Relaxed crystal structures

MgW3N6 (P63/mmc), relaxed in r2SCAN:
{"group": "P6_3/mmc", "cell": {"a": 2.91, "c": 26.129}, "sites": [["Mg", "2a", 0, 0, 0], ["W", "2d", "2/3", "1/3", 0.25], ["W", "4f", "2/3", "1/3", 0.1007], ["N", "4f", "1/3", "2/3", 0.0513], ["N", "4f", "1/3", "2/3", 0.1484], ["N", "4f", "1/3", "2/3", 0.2026]]}

BeW3N6 (R3m), relaxed in r2SCAN:
{"group": "R3m", "cell": {"a": 2.888, "c": 38.61}, "sites": [["Be", "3a", 0, 0, 0], ["W", "3a", 0, 0, 0.3916], ["W", "3a", 0, 0, 0.4928], ["W", "3a", 0, 0, 0.5942], ["N", "3a", 0, 0, 0.6897], ["N", "3a", 0, 0, 0.7574], ["N", "3a", 0, 0, 0.7939], ["N", "3a", 0, 0, 0.8585], ["N", "3a", 0, 0, 0.895], ["N", "3a", 0, 0, 0.9596]]}

BeW3N6 (Pm), relaxed in r2SCAN:
{"group": "Pm", "cell": {"a": 5.044, "b": 2.874, "c": 12.899, "beta": 97.19}, "sites": [["Be", "1a", 0.348, 0, 0.0441], ["Be", "1a", 0.893, 0, 0.9857], ["W", "1a", 0.693, 0, 0.2089], ["W", "1b", 0.1893, 0.5, 0.2114], ["W", "1a", 0.7884, 0, 0.5159], ["W", "1b", 0.2885, 0.5, 0.5153], ["W", "1a", 0.5487, 0, 0.8208], ["W", "1b", 0.0524, 0.5, 0.8183], ["N", "1a", 0.0029, 0, 0.1105], ["N", "1b", 0.4776, 0.5, 0.1077], ["N", "1a", 0.0528, 0, 0.3082], ["N", "1b", 0.5575, 0.5, 0.3076], ["N", "1a", 0.089, 0, 0.4185], ["N", "1b", 0.5915, 0.5, 0.4181], ["N", "1a", 0.1537, 0, 0.6124], ["N", "1b", 0.6512, 0.5, 0.613], ["N", "1a", 0.189, 0, 0.7216], ["N", "1b", 0.6843, 0.5, 0.7224], ["N", "1a", 0.2388, 0, 0.9192], ["N", "1b", 0.7642, 0.5, 0.9221]]}

ZnW3N6 (P63/mmc), relaxed in r2SCAN:
{"group": "P6_3/mmc", "cell": {"a": 2.907, "c": 26.34}, "sites": [["Zn", "2a", 0, 0, 0], ["W", "2d", "2/3", "1/3", 0.25], ["W", "4f", "2/3", "1/3", 0.1019], ["N", "4f", "1/3", "2/3", 0.0528], ["N", "4f", "1/3", "2/3", 0.1492], ["N", "4f", "1/3", "2/3", 0.2029]]}

AlW3N6 (C2/m), relaxed in r2SCAN:
{"group": "C2/m", "cell": {"a": 4.983, "b": 8.631, "c": 9.095, "beta": 100.54}, "sites": [["Al", "4g", 0, 0.3334, 0], ["W", "4i", 0.7655, 0, 0.2821], ["W", "8j", 0.758, 0.3358, 0.2817], ["N", "4i", 0.3955, 0, 0.1355], ["N", "8j", 0.3699, 0.3249, 0.1355], ["N", "4i", 0.4772, 0, 0.4219], ["N", "8j", 0.4723, 0.331, 0.4219]]}

CrW3N6 (C2/m), relaxed in r2SCAN:
{"group": "C2/m", "cell": {"a": 5.004, "b": 8.667, "c": 9.195, "beta": 100.46}, "sites": [["Cr", "4g", 0, 0.3334, 0], ["W", "4i", 0.7654, 0, 0.2844], ["W", "8j", 0.7593, 0.3353, 0.2841], ["N", "4i", 0.3948, 0, 0.1426], ["N", "8j", 0.3739, 0.3265, 0.1426], ["N", "4i", 0.4766, 0, 0.4228], ["N", "8j", 0.4731, 0.3315, 0.4228]]}
